Relaxed surfaces of YAgSnSb (P4/nmm)

Miller indices refer to the conventional cell with roughly a = 4.3 Å, c = 10.8 Å. A slab's termination, or an adsorbate's site, needn't be the most stable one. Unless it was free, the lattice is the bulk crystal's, which may come from another functional.

A (001) slab (4 Ag, 4 Sb, 4 Sn and 4 Y atoms), relaxed in r2SCAN with the first 8 atoms held:
16
Lattice="4.2786 0 0 0 4.2786 0 0 0 34.0038" pbc="T T F"
Sb 1.07 1.07 12.364
Y 3.209 3.209 13.16
Sn 3.209 1.07 15.721
Sn 1.07 3.209 15.721
Y 1.07 1.07 18.283
Sb 3.209 3.209 19.079
Ag 3.209 1.07 21.038
Ag 1.07 3.209 21.038
Y 1.07 1.07 8.119
Sb 3.209 3.209 8.063
Ag 3.209 1.07 10.433
Ag 1.07 3.209 10.433
Sb 1.07 1.07 23.043
Y 3.209 3.209 23.715
Sn 3.209 1.07 26.449
Sn 1.07 3.209 26.449

A (111) slab (16 Ag, 16 Sb, 16 Sn and 16 Y atoms), relaxed in r2SCAN:
64
Lattice="11.4611 0 0 -3.1945 11.6725 0 0 0 26.9397" pbc="T T F"
Sb 0.234 0.064 7.776
Sb -1.363 5.9 7.776
Sn 2.995 0.823 8.047
Sn 1.398 6.659 8.047
Y 0.457 3.262 8.66
Y -1.14 9.098 8.66
Ag 9.491 1.028 9.28
Ag 8.689 3.951 9.281
Ag 7.893 6.864 9.28
Ag 7.092 9.787 9.281
Sb 6.039 4.793 9.68
Sb 4.442 10.629 9.68
Y 6.09 1.669 10.03
Y 4.493 7.505 10.03
Sn 2.982 2.441 10.538
Sn 2.21 5.255 10.537
Sn 1.385 8.277 10.538
Sn 0.613 11.091 10.537
Sb 10.465 2.867 11.194
Sb 8.868 8.703 11.194
Y 0.668 0.185 11.26
Y -0.929 6.021 11.26
Ag 8.576 0.72 11.999
Ag 7.744 3.749 11.999
Ag 6.979 6.556 11.999
Ag 6.147 9.585 11.999
Y 4.522 4.375 12.615
Y 2.925 10.211 12.615
Sb 6.048 1.656 13.024
Sb 4.451 7.492 13.024
Sn 2.134 2.155 13.469
Sn 1.34 5.069 13.47
Sn 0.537 7.991 13.469
Sn -0.257 10.906 13.47
Sb 8.888 5.569 13.916
Sb 7.29 11.405 13.916
Y 10.414 2.85 14.324
Y 8.817 8.686 14.324
Ag 7.957 0.668 14.94
Ag 7.191 3.476 14.941
Ag 6.359 6.504 14.94
Ag 5.594 9.312 14.941
Y 4.404 1.203 15.68
Sb 4.471 4.358 15.745
Y 2.807 7.039 15.68
Sb 2.874 10.194 15.745
Sn 1.265 1.969 16.402
Sn 0.492 4.783 16.402
Sn -0.332 7.806 16.402
Sn -1.105 10.62 16.402
Y 8.846 5.556 16.909
Y 7.248 11.392 16.909
Sb 8.896 2.432 17.26
Sb 7.299 8.268 17.26
Ag 7.042 0.36 17.659
Ag 6.247 3.273 17.659
Ag 5.445 6.197 17.659
Ag 4.65 9.109 17.659
Y 3.018 3.962 18.28
Y 1.42 9.798 18.28
Sn 2.077 0.565 18.892
Sn 0.479 6.401 18.892
Sb 4.838 1.324 19.163
Sb 3.24 7.16 19.163

A (112) slab (8 Ag, 8 Sb, 8 Sn and 8 Y atoms), relaxed in r2SCAN:
32
Lattice="6.0509 0 0 0 12.2337 0 0 0 23.8803" pbc="T T F"
Sb 0 11.55 7.444
Sn 1.546 3.022 7.926
Sn 4.505 3.022 7.926
Sb 0 6.744 8.066
Ag 1.496 9.193 8.094
Ag 4.555 9.193 8.094
Y 3.025 12.213 8.122
Y 3.025 6.101 8.206
Sb 3.025 10.162 10.338
Sn 1.514 1.69 10.581
Sn 4.537 1.69 10.581
Y 0 4.624 10.565
Ag 1.473 7.676 10.587
Ag 4.578 7.676 10.587
Y 0 10.985 10.617
Sb 3.025 5.265 11.056
Sb 0 8.728 12.824
Sn 1.511 0.069 13.299
Sn 4.539 0.069 13.299
Y 3.025 3.007 13.264
Ag 1.553 6.316 13.294
Ag 4.498 6.316 13.294
Y 3.025 9.368 13.315
Sb 0 3.831 13.542
Y 0 7.892 15.674
Y 0 1.779 15.758
Ag 1.529 4.8 15.787
Ag 4.522 4.8 15.787
Sb 3.025 7.249 15.814
Sn 1.479 10.971 15.955
Sn 4.572 10.971 15.955
Sb 3.025 2.443 16.436

A (102) slab (8 Ag, 8 Sb, 8 Sn and 8 Y atoms), relaxed in r2SCAN:
32
Lattice="4.2786 0 0 0 13.6483 0 0 0 26.9661" pbc="T T F"
Sn 1.07 4.635 7.648
Ag 1.07 11.392 7.827
Sb 1.07 8.641 7.891
Y 1.07 1.389 8.082
Sb 3.209 12.996 8.539
Ag 3.209 10.061 9.196
Sn 3.209 3.47 9.251
Y 3.209 6.791 9.327
Ag 1.07 8.88 10.816
Y 1.07 12.472 10.948
Sn 1.07 2.204 11.104
Sb 1.07 6.046 11.468
Sb 3.209 10.471 12.055
Ag 3.209 7.643 12.624
Sn 3.209 0.727 12.661
Y 3.209 4.106 12.754
Y 1.07 9.777 14.212
Ag 1.07 6.241 14.342
Sn 1.07 13.156 14.305
Sb 1.07 3.413 14.911
Sb 3.209 7.838 15.498
Sn 3.209 11.68 15.862
Y 3.209 1.412 16.019
Ag 3.209 5.004 16.15
Y 1.07 7.092 17.639
Sn 1.07 10.413 17.715
Ag 1.07 3.822 17.771
Sb 1.07 0.888 18.427
Y 3.209 12.495 18.884
Ag 3.209 2.492 19.139
Sb 3.209 5.243 19.075
Sn 3.209 9.248 19.318

A (103) slab (8 Ag, 8 Sb, 8 Sn and 8 Y atoms), relaxed in r2SCAN:
32
Lattice="4.2786 0 0 0 16.6676 0 0 0 25.1401" pbc="T T F"
Sb 1.07 4.51 7.466
Ag 1.07 7.276 7.862
Sn 3.209 15.968 8.101
Y 3.209 2.538 8.597
Sn 1.07 14.069 8.552
Ag 3.209 5.732 8.949
Sb 3.209 8.766 8.851
Y 1.07 10.908 8.879
Sb 1.07 1.276 10.416
Ag 1.07 4.285 10.406
Sn 3.209 12.775 10.486
Y 1.07 7.823 11.111
Y 3.209 15.827 11.373
Ag 3.209 2.677 11.828
Sb 3.209 5.629 11.863
Sn 1.07 11.025 11.998
Sn 3.209 9.323 13.142
Ag 1.07 1.004 13.312
Sb 1.07 14.719 13.277
Y 1.07 4.521 13.767
Y 3.209 12.525 14.029
Sb 3.209 2.404 14.724
Sn 1.07 7.573 14.654
Ag 3.209 16.063 14.734
Ag 1.07 14.616 16.191
Y 3.209 9.44 16.261
Sb 1.07 11.582 16.29
Y 1.07 1.142 16.543
Sn 3.209 6.279 16.588
Sn 1.07 4.38 17.039
Ag 3.209 13.072 17.278
Sb 3.209 15.838 17.674

A (110) slab (8 Ag, 8 Sb, 8 Sn and 8 Y atoms), relaxed in r2SCAN with the first 16 atoms held:
32
Lattice="6.0509 0 0 0 10.6325 0 0 0 25.889" pbc="T T F"
Ag 1.513 0 10.675
Ag 4.538 0 10.675
Sn 1.513 5.316 10.675
Sn 4.538 5.316 10.675
Sb 3.025 1.959 12.188
Y 0 2.755 12.188
Y 3.025 7.878 12.188
Sb 0 8.674 12.188
Ag 1.513 0 13.701
Ag 4.538 0 13.701
Sn 1.513 5.316 13.701
Sn 4.538 5.316 13.701
Sb 0 1.959 15.214
Y 3.025 2.755 15.214
Y 0 7.878 15.214
Sb 3.025 8.674 15.214
Sn 1.513 5.316 7.737
Sn 4.538 5.316 7.737
Ag 1.513 0 7.908
Ag 4.538 0 7.908
Sb 0 2.18 8.672
Sb 3.025 8.453 8.672
Y 3.025 2.767 9.288
Y 0 7.865 9.288
Sn 1.513 5.316 16.778
Sn 4.538 5.316 16.778
Ag 1.513 0 16.853
Ag 4.538 0 16.853
Y 0 2.647 18.033
Y 3.025 7.986 18.033
Sb 3.025 1.99 18.34
Sb 0 8.642 18.34

A (113) slab (20 Ag, 20 Sb, 20 Sn and 20 Y atoms), relaxed in r2SCAN with the first 32 atoms held:
80
Lattice="12.1017 0 0 3.0254 13.9796 0 0 0 26.8053" pbc="T T F"
Y 3.025 7.236 11.227
Y 9.076 7.236 11.227
Sn 4.538 10.166 11.74
Sn 7.564 10.166 11.74
Sn 10.589 10.166 11.74
Sn 13.614 10.166 11.74
Y 3.025 13.096 12.252
Y 9.076 13.096 12.252
Sb 6.051 13.702 12.769
Sb 12.102 13.702 12.769
Ag 1.513 2.194 12.89
Ag 4.538 2.194 12.89
Ag 7.564 2.194 12.89
Ag 10.589 2.194 12.89
Sb 3.025 4.666 13.011
Sb 9.076 4.666 13.011
Y 6.051 5.272 13.528
Y 12.102 5.272 13.528
Sn 4.538 8.202 14.041
Sn 7.564 8.202 14.041
Sn 10.589 8.202 14.041
Sn 13.614 8.202 14.041
Y 6.051 11.132 14.553
Y 12.102 11.132 14.553
Sb 3.025 11.738 15.07
Sb 9.076 11.738 15.07
Ag 1.513 0.23 15.191
Ag 4.538 0.23 15.191
Ag 7.564 0.23 15.191
Ag 10.589 0.23 15.191
Sb 6.051 2.702 15.312
Sb 12.102 2.702 15.312
Sb 9.013 8.414 7.77
Sb 2.981 8.421 7.851
Sb 2.929 3.717 8.033
Sb 9.018 3.718 8.036
Y 12.031 3.423 8.052
Ag 1.438 6.135 8.335
Ag 7.607 6.103 8.447
Ag 10.559 6.094 8.385
Ag 4.424 6.018 8.474
Y 5.905 9.028 9.024
Y 11.96 9.01 8.982
Sn 2.482 11.037 9.024
Sn 8.611 10.982 9.036
Sn 5.178 12.136 9.434
Sn 11.299 12.105 9.403
Y 2.942 1.236 10.083
Y 8.938 1.225 10.081
Sb 12.005 1.501 10.327
Sb 5.963 1.607 10.378
Ag 4.501 4.041 10.548
Ag 7.508 4.052 10.533
Ag 1.538 4.104 10.639
Ag 10.479 4.082 10.626
Sb 6.034 6.541 10.723
Sb 12.084 6.552 10.737
Y 9.06 3.247 15.797
Y 3.052 3.263 15.815
Sn 4.491 6.215 16.319
Sn 7.632 6.136 16.396
Sn 10.601 6.3 16.418
Sn 1.534 6.187 16.62
Y 3.037 9.218 16.733
Y 9.057 9.22 16.733
Ag 10.653 12.204 17.374
Ag 13.565 12.203 17.379
Ag 4.543 12.309 17.427
Ag 7.558 12.304 17.421
Sb 12.1 9.686 17.505
Sb 6.05 9.916 17.745
Sb 9.074 0.597 17.879
Sb 3.032 0.691 17.88
Y 12.102 1.332 17.908
Y 6.066 1.466 17.961
Sn 10.597 4.325 18.542
Sn 1.521 4.142 18.716
Sn 4.525 4.387 18.699
Sn 7.597 4.289 18.777
Y 6.081 7.111 18.842

A (104) slab (10 Ag, 10 Sb, 10 Sn and 10 Y atoms), relaxed in r2SCAN:
40
Lattice="4.2786 0 0 0 20.1483 0 0 0 26.5299" pbc="T T F"
Sb 1.07 3.646 7.477
Sn 1.07 16.382 8.102
Ag 1.07 6.33 8.198
Y 3.209 1.619 8.336
Ag 3.209 4.665 9.15
Sb 3.209 7.603 9.437
Sn 3.209 14.935 9.426
Sb 1.07 19.895 9.539
Y 1.07 9.73 9.714
Sn 1.07 12.933 10.196
Ag 1.07 2.856 10.332
Y 3.209 17.888 10.59
Ag 3.209 1.037 11.394
Y 1.07 6.271 11.508
Sn 3.209 11.175 11.668
Sb 3.209 3.898 11.949
Sb 1.07 16.512 12.383
Ag 1.07 19.437 12.515
Y 3.209 14.205 12.659
Sn 1.07 9.398 12.801
Sn 3.209 7.435 13.729
Y 1.07 2.628 13.871
Ag 3.209 17.544 14.015
Sb 3.209 0.321 14.147
Sb 1.07 12.934 14.581
Sn 1.07 5.658 14.862
Y 3.209 10.562 15.022
Ag 1.07 15.795 15.136
Y 1.07 19.093 15.94
Ag 3.209 13.977 16.198
Sn 3.209 3.9 16.334
Y 3.209 7.102 16.816
Sb 3.209 17.086 16.991
Sn 1.07 1.898 17.104
Sb 1.07 9.229 17.093
Ag 1.07 12.168 17.379
Y 1.07 15.214 18.194
Ag 3.209 10.503 18.331
Sn 3.209 0.451 18.428
Sb 3.209 13.187 19.053

A (110) slab (16 Ag, 16 Sb, 16 Sn and 16 Y atoms), relaxed in r2SCAN:
64
Lattice="6.0509 0 0 0 21.265 0 0 0 27.4017" pbc="T T F"
Ag 1.508 0.136 7.96
Ag 4.543 0.136 7.96
Sn 1.535 5.683 7.954
Sn 4.516 5.683 7.954
Sb 0 2.325 8.676
Sb 3.025 19.221 8.704
Sb 3.025 8.576 8.848
Sb 0 12.004 9.07
Y 3.025 2.98 9.268
Y 0 18.501 9.299
Y 0 8.152 9.431
Y 3.025 13.026 9.466
Sn 1.507 15.817 10.415
Sn 4.543 15.817 10.415
Ag 1.511 0.02 10.707
Ag 4.54 0.02 10.707
Sn 1.506 5.378 10.871
Sn 4.545 5.378 10.871
Ag 1.572 10.488 10.865
Ag 4.478 10.488 10.865
Y 3.025 18.391 11.945
Sb 3.025 2.004 12.136
Y 0 2.802 12.077
Y 0 13.321 12.087
Sb 0 19.287 12.121
Y 3.025 7.866 12.261
Sb 0 8.574 12.425
Sb 3.025 12.525 12.358
Sn 1.509 15.905 13.435
Sn 4.542 15.905 13.435
Ag 1.55 21.241 13.592
Ag 4.501 21.241 13.592
Ag 1.475 10.609 13.81
Ag 4.576 10.609 13.81
Sn 1.516 5.272 13.967
Sn 4.535 5.272 13.967
Sb 0 1.893 15.044
Sb 3.025 19.207 14.977
Y 0 18.499 15.14
Y 3.025 2.688 15.314
Sb 3.025 8.655 15.28
Sb 0 12.637 15.266
Y 3.025 13.434 15.325
Y 0 7.759 15.457
Sn 1.52 16.011 16.531
Sn 4.531 16.011 16.531
Ag 1.453 21.121 16.537
Ag 4.598 21.121 16.537
Ag 1.514 10.653 16.694
Ag 4.536 10.653 16.694
Sn 1.518 5.184 16.987
Sn 4.533 5.184 16.987
Y 0 2.394 17.936
Y 3.025 18.785 17.971
Y 3.025 7.868 18.103
Y 0 13.612 18.134
Sb 3.025 1.372 18.331
Sb 0 19.209 18.554
Sb 0 8.588 18.698
Sb 3.025 12.958 18.726
Ag 1.517 10.768 19.442
Ag 4.534 10.768 19.442
Sn 1.49 16.316 19.448
Sn 4.561 16.316 19.448
